Relaxed crystal structures

LiSr2AgN2 (P42/mnm), relaxed in r2SCAN:
{"group": "P4_2/mnm", "cell": {"a": 5.609, "c": 7.121}, "sites": [["Li", "2a", 0, 0, 0], ["Ag", "2b", 0, 0, 0.5], ["Sr", "4d", 0, 0.5, 0.25], ["N", "4f", 0.2368, 0.2368, 0]]}

SrMgVN3 (P21), relaxed in r2SCAN:
{"group": "P2_1", "cell": {"a": 5.962, "b": 5.435, "c": 6.044, "beta": 118.65}, "sites": [["Sr", "2a", 0.3045, 0.49, 0.0073], ["V", "2a", 0.3389, 0.0072, 0.3536], ["Mg", "2a", 0.9867, 0.0113, 0.6493], ["N", "2a", 0.3617, 0.3386, 0.4374], ["N", "2a", 0.2655, 0.9874, 0.0312], ["N", "2a", 0.0917, 0.8833, 0.3959]]}

SrMgVN3 (P21), relaxed in PBEsol:
{"group": "P2_1", "cell": {"a": 5.934, "b": 5.405, "c": 6.045, "beta": 118.67}, "sites": [["Sr", "2a", 0.3052, 0.49, 0.0093], ["V", "2a", 0.3396, 0.0075, 0.3526], ["Mg", "2a", 0.9883, 0.0104, 0.6497], ["N", "2a", 0.362, 0.3392, 0.4342], ["N", "2a", 0.2698, 0.9866, 0.0315], ["N", "2a", 0.0875, 0.8853, 0.3905]]}

LiSrCrN3 (P21), relaxed in r2SCAN:
{"group": "P2_1", "cell": {"a": 5.811, "b": 5.339, "c": 5.666, "beta": 115.6}, "sites": [["Sr", "2a", 0.2751, 0.49, -0.015], ["Cr", "2a", 0.3498, -0.0017, 0.3623], ["Li", "2a", 0.9974, 0.0034, 0.6482], ["N", "2a", 0.363, 0.3223, 0.4689], ["N", "2a", 0.2674, 1.0025, 0.0341], ["N", "2a", 0.1235, 0.8587, 0.4096]]}

SrMgVN3 (Cc), relaxed in r2SCAN:
{"group": "Cc", "cell": {"a": 10.504, "b": 6.024, "c": 5.432, "beta": 88.96}, "sites": [["Sr", "4a", 0.99, 0.3052, 0.49], ["V", "4a", 0.1635, 0.1587, 0.0048], ["Mg", "4a", 0.8102, 0.1678, 0.0153], ["N", "4a", 0.1931, 0.107, 0.3361], ["N", "4a", 0.0029, 0.252, 0.983], ["N", "4a", 0.271, 0.3547, 0.8904]]}

SrMgVN3 (P21/c), relaxed in r2SCAN:
{"group": "P2_1/c", "cell": {"a": 5.952, "b": 5.455, "c": 12.002, "beta": 118.47}, "sites": [["Sr", "4e", 0.3102, 0.2597, 0.0086], ["V", "4e", 0.337, 0.772, 0.1744], ["Mg", "4e", 0.9874, 0.7662, 0.3218], ["N", "4e", 0.3657, 0.0949, 0.2281], ["N", "4e", 0.2639, 0.7748, 0.0123], ["N", "4e", 0.0893, 0.6387, 0.1926]]}

SrMgVN3 (C2/c), relaxed in r2SCAN:
{"group": "C2/c", "cell": {"a": 5.443, "b": 10.276, "c": 11.298, "beta": 109.45}, "sites": [["Sr", "8f", 0.6299, 0.7432, 0.125], ["Mg", "8f", 0.626, 0.4349, 0.1226], ["V", "8f", 0.6357, 0.0581, 0.127], ["N", "4e", 0, 0.0367, 0.25], ["N", "4e", 0, 0.4795, 0.25], ["N", "8f", 0.6307, 0.2277, 0.1224], ["N", "8f", 0.7333, -0.0328, 0.0044]]}

SrCaVN3 (C2/c), no spin, relaxed in r2SCAN:
{"group": "C2/c", "cell": {"a": 5.637, "b": 10.694, "c": 11.87, "beta": 89.32}, "sites": [["Sr", "8f", 0.7363, 0.7041, 0.1476], ["Ca", "8f", 0.7297, 0.3902, 0.0771], ["V", "8f", 0.7404, 0.0058, 0.1611], ["N", "4e", 0, -0.017, 0.25], ["N", "4e", 0, 0.4382, 0.25], ["N", "8f", 0.714, 0.1672, 0.1272], ["N", "8f", 0.7737, -0.0845, 0.0399]]}
